Relaxed crystal structures

Lu6FeSb2 (P-62m), relaxed in PBE:
{"group": "P-62m", "cell": {"a": 8.007, "c": 4.071}, "sites": [["Lu", "3f", 0.3904, 0, 0], ["Lu", "3g", 0.7655, 0, 0.5], ["Fe", "1a", 0, 0, 0], ["Sb", "2d", "1/3", "2/3", 0.5]]}

LuPtIn (P-62m), relaxed in PBE:
{"group": "P-62m", "cell": {"a": 7.635, "c": 3.791}, "sites": [["Lu", "3f", 0.4032, 0, 0], ["In", "3g", 0.736, 0, 0.5], ["Pt", "1a", 0, 0, 0], ["Pt", "2d", "1/3", "2/3", 0.5]]}

Lu6RuTe2 (P-62m), relaxed in PBE:
{"group": "P-62m", "cell": {"a": 8.154, "c": 3.957}, "sites": [["Lu", "3f", 0.3862, 0, 0], ["Lu", "3g", 0.76, 0, 0.5], ["Ru", "1a", 0, 0, 0], ["Te", "2d", "1/3", "2/3", 0.5]]}

LuPtAl (P-62m), relaxed in PBE:
{"group": "P-62m", "cell": {"a": 6.953, "c": 4.111}, "sites": [["Lu", "3f", 0.4141, 0, 0], ["Al", "3g", 0.7591, 0, 0.5], ["Pt", "1a", 0, 0, 0], ["Pt", "2d", "1/3", "2/3", 0.5]]}

LuPtSi (P-62m), relaxed in PBE:
{"group": "P-62m", "cell": {"a": 6.68, "c": 4.101}, "sites": [["Lu", "3f", 0.4249, 0, 0], ["Pt", "3g", 0.7512, 0, 0.5], ["Si", "1a", 0, 0, 0], ["Si", "2d", "1/3", "2/3", 0.5]]}

Lu3Pt3AlSi2 (P-62m), relaxed in PBE:
{"group": "P-62m", "cell": {"a": 6.724, "c": 4.113}, "sites": [["Lu", "3f", 0.4312, 0, 0], ["Pt", "3g", 0.7509, 0, 0.5], ["Al", "1a", 0, 0, 0], ["Si", "2d", "1/3", "2/3", 0.5]]}

LuIrSn (P-62m), relaxed in PBE:
{"group": "P-62m", "cell": {"a": 7.51, "c": 3.803}, "sites": [["Lu", "3f", 0.4022, 0, 0], ["Sn", "3g", 0.7354, 0, 0.5], ["Ir", "1a", 0, 0, 0], ["Ir", "2d", "1/3", "2/3", 0.5]]}

Lu3Pt5Al (P-62m), relaxed in PBE:
{"group": "P-62m", "cell": {"a": 7.41, "c": 3.541}, "sites": [["Lu", "3f", 0.4097, 0, 0], ["Pt", "3g", 0.7583, 0, 0.5], ["Al", "1a", 0, 0, 0], ["Pt", "2d", "1/3", "2/3", 0.5]]}

Lu3Pt5Si (P-62m), relaxed in PBE:
{"group": "P-62m", "cell": {"a": 7.39, "c": 3.516}, "sites": [["Lu", "3f", 0.4109, 0, 0], ["Pt", "3g", 0.7663, 0, 0.5], ["Si", "1a", 0, 0, 0], ["Pt", "2d", "1/3", "2/3", 0.5]]}

Lu3ScPt5 (P-62m), relaxed in PBE:
{"group": "P-62m", "cell": {"a": 7.677, "c": 3.446}, "sites": [["Lu", "3f", 0.4141, 0, 0], ["Pt", "3g", 0.7337, 0, 0.5], ["Sc", "1a", 0, 0, 0], ["Pt", "2d", "1/3", "2/3", 0.5]]}

Lu3Pt5Al (P-62m), no spin, relaxed in PBE:
{"group": "P-62m", "cell": {"a": 7.414, "c": 3.538}, "sites": [["Lu", "3f", 0.4102, 0, 0], ["Pt", "2d", "1/3", "2/3", 0.5], ["Pt", "3g", 0.7582, 0, 0.5], ["Al", "1a", 0, 0, 0]]}
